Relaxed point defects in Mg4TeS3 (P-6m2)

Each is one defect in a periodic cell, named by the atoms that it adds and removes. Nearby atoms may have rearranged, and its site needn't be the most stable one. Unless it was free, the lattice is the bulk crystal's, which may come from another functional.

One S vacancy (Mg28S20Te7, charge +2), relaxed in r2SCAN+rVV10:
55
Lattice="7.5437 6.533 0 -1.8859 9.7995 0 0 0 12.7326" pbc="T T T"
Te 1.869 11.954 0.124
Te 0.038 2.156 0.159
Te 0.006 8.738 0.152
Mg 1.893 3.559 1.692
Mg 7.288 6.376 1.698
Mg 2.152 9.657 1.69
Mg -0.011 6.513 1.802
Mg 3.773 6.531 1.757
Mg 5.661 9.816 1.799
Mg 3.788 13.056 1.795
S 3.725 4.341 3.32
S 0.036 4.365 3.336
S 5.681 7.583 3.323
S 1.899 7.666 3.325
S 3.762 10.862 3.328
S 5.629 14.18 3.338
Mg 3.768 6.533 4.852
Mg -0.022 6.57 4.871
Mg 5.706 9.794 4.87
Mg 3.751 13.027 4.866
Mg 1.885 3.538 4.962
Mg 7.306 6.389 4.966
Mg 2.127 9.66 4.963
S 0.065 2.145 6.259
S -0.003 8.767 6.27
S 1.836 11.933 6.264
S 5.662 11.971 6.35
S 5.594 5.387 6.407
S 1.877 5.523 6.404
S 3.855 8.678 6.404
Mg 1.883 3.243 7.918
Mg 3.776 6.529 7.883
Mg -0.03 6.56 7.89
Mg -1.861 9.808 7.924
Mg 1.869 9.815 7.92
Mg 5.694 9.816 7.891
Mg 3.764 13.024 7.886
S 0.006 4.341 9.39
S 3.759 4.316 9.375
S 5.701 7.637 9.381
S 1.859 7.655 9.381
S -0.002 10.888 9.441
S 3.759 10.894 9.386
S 5.671 14.168 9.393
Mg 3.776 6.531 10.807
Mg 0.012 0.011 10.942
Mg 1.896 3.254 10.936
Mg -0.052 6.606 10.898
Mg 1.88 9.792 10.935
Mg 5.757 9.814 10.896
Mg 3.744 12.978 10.891
Te 5.59 5.378 12.605
Te 1.878 5.534 12.607
Te 3.87 8.673 12.607
Te 5.666 11.975 12.724

One S vacancy (Mg28S20Te7, charge -2), loosely relaxed in r2SCAN+rVV10:
55
Lattice="7.5437 6.533 0 -1.8859 9.7995 0 0 0 12.7326" pbc="T T T"
Te 5.662 11.955 0.007
Te 1.905 5.363 0.097
Te 5.717 5.493 0.117
Te 3.724 8.704 0.083
Mg 1.886 2.951 1.783
Mg 0.008 6.547 1.814
Mg 5.683 9.771 1.817
Mg -1.611 9.935 1.794
Mg 1.64 9.955 1.753
Mg 3.754 13.061 1.822
Mg 3.767 6.521 1.86
S 0.02 4.267 3.34
S 1.838 7.67 3.344
S 3.708 10.947 3.341
S 5.742 14.202 3.337
S 3.747 4.29 3.355
S 5.715 7.637 3.352
Mg 1.865 2.994 4.826
Mg 0.019 6.514 4.842
Mg -1.616 9.973 4.826
Mg 1.634 9.951 4.813
Mg 3.788 13.102 4.847
Mg 3.766 6.53 4.865
Mg 5.635 9.796 4.852
S 1.892 5.422 6.345
S 3.742 8.714 6.341
S 5.671 5.454 6.352
S 5.663 11.984 6.353
S -0.082 2.215 6.5
S 0.003 8.642 6.469
S 1.946 12.007 6.466
Mg 1.892 3.282 7.855
Mg 0.035 6.502 7.879
Mg 3.773 6.535 7.883
Mg 7.52 6.53 7.861
Mg 1.893 9.78 7.853
Mg 5.607 9.797 7.881
Mg 3.785 13.108 7.88
S 0.021 4.395 9.375
S 3.766 4.4 9.401
S 1.931 7.604 9.392
S 5.616 7.586 9.411
S 0.005 10.888 9.351
S 3.795 10.859 9.369
S 5.627 14.156 9.383
Mg 1.889 3.26 10.883
Mg 0.056 6.43 10.916
Mg -1.884 9.792 10.889
Mg 1.9 9.791 10.878
Mg 5.562 9.791 10.905
Mg 3.834 13.162 10.915
Mg 3.778 6.519 10.989
Te -0.059 2.195 12.552
Te 0.021 8.628 12.554
Te 1.956 12.018 12.552

One Te vacancy (Mg28S21Te6, charge -2), loosely relaxed in r2SCAN+rVV10:
55
Lattice="7.5437 6.533 0 -1.8859 9.7995 0 0 0 12.7326" pbc="T T T"
Te 1.783 5.364 0.002
Te 5.75 5.516 0.002
Te -0.01 8.83 -0.001
Te 1.799 12.028 0.001
Mg 0.022 0.461 1.683
Mg 1.484 3.043 1.695
Mg 6.081 9.533 1.658
Mg 3.747 6.444 1.836
Mg -0.051 6.587 1.836
Mg 1.963 9.821 1.828
Mg 3.787 13.068 1.834
S 3.78 4.358 3.341
S 1.882 7.628 3.324
S 3.758 10.914 3.332
S 5.648 14.149 3.342
S -0.009 4.426 3.433
S 5.599 7.594 3.428
S 0.054 10.864 3.436
Mg 1.902 3.281 4.826
Mg 5.632 9.82 4.809
Mg 3.769 13.069 4.849
Mg 5.651 16.318 4.819
Mg 3.763 6.501 4.857
Mg -0.028 6.564 4.861
Mg 1.922 9.818 4.857
S -0.001 2.182 6.365
S 5.673 5.428 6.363
S 1.909 5.461 6.368
S 0.003 8.689 6.367
S 3.749 8.726 6.365
S 1.902 12.003 6.367
S 5.635 11.978 6.367
Mg 1.912 3.281 7.927
Mg 3.769 6.501 7.872
Mg -0.025 6.563 7.874
Mg -1.884 9.787 7.912
Mg 1.924 9.818 7.875
Mg 5.641 9.82 7.908
Mg 3.778 13.073 7.885
S -0.003 4.423 9.302
S 5.603 7.601 9.294
S 0.059 10.865 9.298
S 3.798 4.367 9.386
S 1.882 7.625 9.405
S 3.773 10.905 9.402
S 5.656 14.156 9.395
Mg 3.747 6.442 10.897
Mg -0.047 6.585 10.896
Mg 1.961 9.824 10.9
Mg 3.79 13.072 10.897
Mg 6.044 9.542 11.037
Mg 0.005 0.46 11.051
Mg 1.435 3.018 11.086
Te 3.867 8.637 12.731
Te 5.673 11.856 12.731

One Mg vacancy (Mg27S21Te7, charge -2), loosely relaxed in r2SCAN+rVV10:
55
Lattice="7.5437 6.533 0 -1.8859 9.7995 0 0 0 12.7326" pbc="T T T"
Te 0.007 2.139 0.022
Te 1.894 5.429 0.025
Te 5.696 5.447 0.015
Te -0.03 8.713 0.023
Mg 1.916 3.238 1.818
Mg -0.03 6.519 1.821
Mg 3.784 6.561 1.817
Mg 1.878 9.83 1.817
Mg 5.641 9.773 1.817
Mg 3.806 13.057 1.818
Mg 0 0.002 2.241
S 0.006 4.346 3.331
S 3.775 4.37 3.329
S 1.873 7.622 3.333
S 5.553 7.682 3.295
S 3.774 10.887 3.328
S 0.102 10.951 3.291
S 5.654 14.039 3.292
Mg 1.828 9.794 4.849
Mg 5.697 9.752 4.85
Mg 3.792 13.118 4.846
Mg 1.858 3.213 4.855
Mg 3.832 6.529 4.855
Mg -0.033 6.585 4.853
S 0.004 2.284 6.42
S 1.885 5.44 6.356
S 5.566 5.381 6.417
S 0.099 8.655 6.418
S 3.789 8.71 6.37
S 1.884 11.963 6.373
S 5.652 11.984 6.371
Mg 5.657 16.328 7.48
Mg 1.855 3.28 7.876
Mg 3.778 6.495 7.874
Mg 0.028 6.553 7.875
Mg 1.896 9.768 7.868
Mg 5.685 9.821 7.868
Mg 3.74 13.075 7.869
S 3.743 4.349 9.434
S 0.008 4.382 9.432
S 1.907 7.607 9.433
S 5.652 7.625 9.381
S 0.004 10.894 9.381
S 3.773 10.89 9.369
S 5.661 14.155 9.382
Mg -1.882 9.8 10.81
Mg 1.857 3.25 10.933
Mg 3.801 6.503 10.933
Mg 0.013 6.561 10.932
Mg 1.85 9.801 10.908
Mg 5.678 9.763 10.908
Mg 3.797 13.095 10.903
Te 3.749 8.717 12.686
Te 5.664 11.945 12.688
Te 1.923 11.997 12.684

One interstitial S atom (Mg28S22Te7, charge -2), loosely relaxed in r2SCAN+rVV10:
57
Lattice="7.5437 6.533 0 -1.8859 9.7995 0 0 0 12.7326" pbc="T T T"
Te 1.867 5.431 0.05
Te 5.623 5.455 0.024
Te 1.899 11.932 0.021
Te 5.702 11.993 0.02
Mg -1.861 9.815 1.603
Mg 5.66 9.762 1.608
Mg 1.871 3.188 1.698
Mg 3.778 13.066 1.84
Mg 3.704 6.488 1.94
Mg 0 6.591 1.931
Mg 1.973 9.768 1.918
S -0.056 2.141 2.69
S 3.705 4.211 3.307
S 1.862 7.636 3.348
S 3.961 10.888 3.292
S 5.573 14.314 3.3
S 0.448 10.677 3.61
S 0.083 4.845 3.674
S 5.149 7.404 3.685
Mg 7.446 6.755 4.601
Mg 5.88 9.76 4.602
Mg 1.803 3.137 4.691
Mg 3.522 6.277 4.921
Mg -0.11 6.842 4.911
Mg 2.198 9.739 4.9
Mg 3.773 13.08 4.879
S 0.002 2.177 6.337
S 5.628 5.381 6.426
S 1.951 12.001 6.421
S 5.616 12.037 6.416
S 1.906 5.447 6.526
S -0.002 8.7 6.489
S 3.736 8.736 6.516
Mg 1.93 3.249 7.803
Mg 7.504 6.502 7.769
Mg 5.638 9.852 7.772
Mg -0.01 6.548 7.885
Mg 3.772 6.539 7.886
Mg 1.886 9.807 7.879
Mg 3.774 13.074 7.879
S -0.012 4.412 9.3
S 5.614 7.59 9.299
S 0.053 10.873 9.294
S 5.643 14.135 9.443
S 3.801 4.357 9.458
S 1.882 7.62 9.49
S 3.764 10.92 9.45
Mg 1.966 3.309 10.806
Mg 5.599 9.83 10.794
Mg 5.652 16.245 10.79
Mg 0.022 6.5 10.911
Mg 3.775 6.525 10.909
Mg 1.873 9.812 10.898
Mg 3.782 13.062 10.946
Te 0.021 2.164 12.194
Te 0.05 8.709 12.73
Te 3.758 8.658 12.728

One interstitial Te atom (Mg28S21Te8, charge -2), loosely relaxed in r2SCAN+rVV10:
57
Lattice="7.5437 6.533 0 -1.8859 9.7995 0 0 0 12.7326" pbc="T T T"
Te 5.657 5.45 0.029
Mg 2.033 3.163 1.573
Mg -0.002 6.767 1.574
Mg 5.464 9.708 1.587
Mg 3.826 13.068 1.744
Mg 3.725 6.515 1.76
Mg 7.512 6.607 1.767
Mg 1.856 9.807 1.763
Te -0.027 4.397 2.813
S 3.796 4.369 3.223
S 1.899 7.66 3.25
S 3.693 10.937 3.231
S 5.653 14.215 3.238
S 5.627 7.666 3.27
S -0.021 10.884 3.264
Mg 2.005 3.354 4.701
Mg -0.045 6.563 4.717
Mg 3.879 6.635 4.849
Mg 1.872 9.8 4.789
Mg 5.545 9.959 4.754
Mg 3.659 13.122 4.82
Mg 5.643 16.298 4.848
S 0.063 4.317 5.89
S 5.689 5.405 6.26
S 0.111 8.545 6.278
S 3.826 8.861 6.274
S 1.707 11.958 6.267
S 5.197 12.185 6.45
S 2.445 5.659 6.528
S -0.108 1.592 6.662
Mg 1.624 3.18 7.623
Mg 0.239 6.274 7.628
Mg 5.796 9.929 7.659
Mg 4.049 6.745 7.835
Mg -1.748 9.388 7.815
Mg 1.897 9.774 7.818
Mg 3.481 13.101 7.816
S 3.729 10.867 9.341
S 0.005 4.344 9.354
S 3.802 4.329 9.425
S 1.902 7.649 9.351
S 0.044 10.829 9.36
S 5.648 14.134 9.424
S 5.608 7.614 9.484
Mg 1.926 3.21 10.768
Mg 3.783 6.493 10.824
Mg 7.494 6.519 10.805
Mg 0.025 6.572 10.774
Mg 1.891 9.796 10.777
Mg 5.583 9.798 10.795
Mg 3.77 13.098 10.818
Te -0.007 2.151 12.545
Te 1.903 5.444 12.548
Te 5.631 11.997 12.542
Te -0.004 8.812 12.617
Te 1.956 11.929 12.639
Te 3.67 8.669 12.656

One interstitial Mg atom (Mg29S21Te7, charge +2), loosely relaxed in r2SCAN+rVV10:
57
Lattice="7.5437 6.533 0 -1.8859 9.7995 0 0 0 12.7326" pbc="T T T"
Te 0.002 2.165 0.366
Mg 2.156 3.429 1.687
Mg 3.743 6.55 1.749
Mg 5.374 9.936 1.683
Mg 5.65 16.012 1.682
Mg 0.04 6.536 1.759
Mg 1.876 9.765 1.756
Mg 3.779 13.065 1.775
Mg 0.001 2.177 3.259
S 3.815 4.393 3.312
S 1.882 7.621 3.3
S 3.723 10.907 3.316
S 5.662 14.112 3.319
S 0.031 4.484 3.375
S 5.531 7.588 3.365
S 0.107 10.82 3.379
Mg 2.12 3.386 4.936
Mg 0.042 6.555 4.884
Mg 3.734 6.556 4.879
Mg 1.89 9.756 4.883
Mg 5.436 9.936 4.939
Mg 3.776 13.067 4.866
Mg 5.66 16.074 4.944
S 0.003 2.173 6.16
S 5.645 5.424 6.372
S 1.909 5.459 6.379
S 0.012 8.684 6.38
S 3.75 8.715 6.379
S 1.918 11.971 6.376
S 5.653 12 6.374
Mg 1.891 3.263 7.888
Mg -0.009 6.542 7.881
Mg 3.771 6.518 7.877
Mg 7.532 6.535 7.891
Mg 1.904 9.804 7.881
Mg 5.664 9.807 7.892
Mg 3.773 13.067 7.885
S -0.003 4.314 9.386
S 3.77 4.356 9.374
S 1.885 7.626 9.357
S 5.694 7.648 9.389
S -0.041 10.914 9.392
S 3.77 10.89 9.38
S 5.66 14.157 9.378
Mg 3.756 6.512 10.835
Mg -0.01 6.554 10.841
Mg 1.903 9.797 10.842
Mg 1.895 3.244 10.898
Mg 7.531 6.537 10.899
Mg 5.671 9.809 10.901
Mg 3.776 13.06 10.859
Te 1.877 5.452 12.632
Te 0.013 8.705 12.648
Te 3.762 8.682 12.637
Te 5.628 5.426 12.662
Te 1.922 11.955 12.682
Te 5.668 12.008 12.684

Te in place of one Mg atom (Mg27S21Te8, charge +2), loosely relaxed in r2SCAN+rVV10:
56
Lattice="7.5437 6.533 0 -1.8859 9.7995 0 0 0 12.7326" pbc="T T T"
Te 5.488 5.336 0.037
Te 0.183 8.608 0.047
Te 3.75 8.694 0.027
Te 0.015 2.394 0.055
Te 7.531 6.554 1.442
Mg 1.976 3.308 1.928
Mg -0.001 6.447 1.918
Mg 3.685 6.572 1.93
Mg 5.588 9.834 1.934
Mg 1.936 9.857 1.925
Mg 3.796 12.99 1.922
S 0.013 4.341 3.358
S 3.78 4.385 3.357
S 1.851 7.621 3.357
S 5.547 7.683 3.394
S 0.099 10.947 3.386
S 3.771 10.898 3.386
S 5.647 14.043 3.389
Mg 7.535 6.534 4.738
Mg 1.915 3.28 4.89
Mg -0.011 6.505 4.887
Mg 3.738 6.556 4.894
Mg 1.884 9.793 4.904
Mg 5.66 9.808 4.907
Mg 3.768 13.073 4.9
S 0.008 2.171 6.355
S 1.888 5.445 6.386
S 5.661 5.455 6.357
S -0.007 8.708 6.357
S 3.77 8.716 6.403
S 1.889 11.983 6.398
S 5.662 11.974 6.404
Mg 0.002 0.001 7.778
Mg 1.878 3.273 7.84
Mg 0.008 6.538 7.844
Mg 3.775 6.529 7.848
Mg 3.764 13.094 7.844
Mg 1.871 9.783 7.851
Mg 5.688 9.796 7.853
S -0.002 4.321 9.392
S 3.815 4.378 9.393
S 1.859 7.645 9.397
S 5.667 7.623 9.43
S -0.001 10.893 9.418
S 3.773 10.884 9.363
S 5.661 14.167 9.415
Mg 1.981 3.281 10.794
Mg -0.026 6.463 10.807
Mg 3.725 6.609 10.812
Mg -1.865 9.796 10.766
Mg 5.574 9.799 10.834
Mg 1.941 9.871 10.836
Mg 3.819 12.978 10.816
Te 1.895 5.431 12.641
Te 1.9 12.016 12.713
Te 5.689 11.953 12.706
